Relaxed structures: Hg0.6875Mg0.3125S/Hg0.6875Zn0.3125S on MgS0.3125Se0.6875(001)

Each layer is strained to the substrate's lattice, and an alloy is one quasirandom cell.

Bulk Hg0.6875Zn0.3125S, strained in its (001) plane (11 Hg, 16 S and 5 Zn atoms), relaxed in r2SCAN+rVV10:
32
Lattice="8.2647 0 0 0 8.2647 0 0 0 11.1455" pbc="T T T"
Hg 4.15 4.175 0.543
Hg 8.247 4.166 0.57
Zn 4.158 8.238 0.573
Hg 8.255 8.228 0.587
S 2.214 0 1.915
S 2.07 4.124 2.009
S 6.059 8.25 1.956
S 6.195 4.124 2.051
Hg 2.123 2.04 3.485
Hg 6.138 2.033 3.498
Hg 2.134 6.218 3.469
Hg 6.149 6.216 3.482
S 0.002 2.059 4.922
S 0.007 6.202 4.879
S 4.147 6.064 5.043
S 4.127 2.205 5.087
Zn 4.157 4.159 6.41
Hg 8.217 4.15 6.416
Hg 8.216 8.247 6.388
Hg 4.161 8.254 6.368
S 2.199 4.272 7.715
S 6.049 4.133 7.831
S 2.06 8.134 7.794
S 6.19 8.263 7.905
Hg 2.122 2.095 9.052
Zn 6.152 2.073 9.058
Zn 2.107 6.192 9.058
Zn 6.157 6.191 9.059
S 0 6.183 10.172
S 8.135 2.072 10.277
S 4.133 6.331 10.32
S 4.27 1.937 10.434

A superlattice of the two layers (36 Hg, 6 Mg, 48 S and 6 Zn atoms), relaxed in r2SCAN:
96
Lattice="8.2647 0 0 0 8.2647 0 0 0 34.0934" pbc="T T T"
Hg 0.023 4.089 0.657
Hg 4.11 4.093 0.728
Mg 4.119 0.004 0.816
Hg 0.03 0.014 0.88
S 6.123 0.015 2.198
S 2.045 4.107 2.216
S 6.219 4.1 2.162
S 2.154 0.005 2.252
Hg 6.187 6.17 3.625
Hg 6.178 2.077 3.712
Hg 2.086 6.168 3.71
Hg 2.087 2.075 3.754
S 8.243 6.203 5.126
S 8.253 2.068 5.183
S 4.163 6.111 5.187
S 4.146 2.106 5.251
Mg 4.147 4.13 6.597
Hg 4.163 8.211 6.624
Hg 8.24 8.247 6.644
Hg 8.225 4.158 6.663
S 2.151 4.22 7.983
S 6.091 4.142 8.066
S 2.069 8.186 8.081
S 6.202 8.264 8.162
Hg 2.128 2.103 9.409
Mg 6.196 2.101 9.394
Mg 2.081 6.168 9.439
Mg 6.183 6.174 9.418
S 8.213 2.137 10.746
S 8.258 6.128 10.686
S 4.136 6.278 10.745
S 4.24 2.021 10.836
Hg 8.223 8.249 12.09
Hg 4.162 4.183 12.194
Mg 4.136 8.255 12.173
Hg 8.245 4.15 12.337
S 2.106 8.258 13.5
S 6.128 8.241 13.558
S 2.107 4.149 13.716
S 6.165 4.158 13.778
Hg 2.097 1.984 15.075
Hg 6.157 1.981 15.12
Hg 2.102 6.288 15.111
Hg 6.17 6.289 15.198
S 0.009 2.015 16.523
S 4.11 1.905 16.649
S 0.024 6.268 16.577
S 4.109 6.376 16.692
Hg 0.028 4.119 17.933
Hg 4.104 4.127 17.902
Zn 4.106 0.03 18.034
Hg 0.032 0.035 18.158
S 2.231 0.02 19.435
S 6.04 0.044 19.37
S 2.072 4.13 19.429
S 6.194 4.103 19.362
Hg 6.157 6.193 20.774
Hg 2.129 2.093 20.948
Hg 6.143 2.089 20.917
Hg 2.149 6.189 20.924
S 8.242 6.211 22.245
S 8.258 2.072 22.333
S 4.199 6.058 22.42
S 4.147 2.206 22.503
Zn 4.16 4.164 23.791
Hg 8.188 4.178 23.794
Hg 4.168 8.232 23.756
Hg 8.202 8.237 23.77
S 2.192 4.277 25.055
S 6.043 4.134 25.201
S 2.055 8.138 25.165
S 6.193 0.002 25.296
Hg 2.13 2.114 26.406
Zn 6.161 2.088 26.432
Zn 2.103 6.18 26.404
Zn 6.161 6.179 26.42
S 0 6.124 27.512
S 8.142 2.126 27.635
S 4.131 6.313 27.652
S 4.273 1.959 27.791
Zn 4.161 8.232 29.024
Hg 8.234 8.223 28.951
Hg 4.164 4.194 29.064
Hg 8.215 4.178 29.17
S 2.187 8.243 30.286
S 6.076 8.191 30.364
S 2.081 4.127 30.533
S 6.167 4.143 30.629
Hg 6.153 1.938 31.913
Hg 2.107 1.962 31.884
Hg 2.109 6.275 31.905
Hg 6.161 6.268 32.052
S 0.009 1.987 33.334
S 0.037 6.249 33.397
S 4.117 1.946 33.456
S 4.093 6.281 33.514
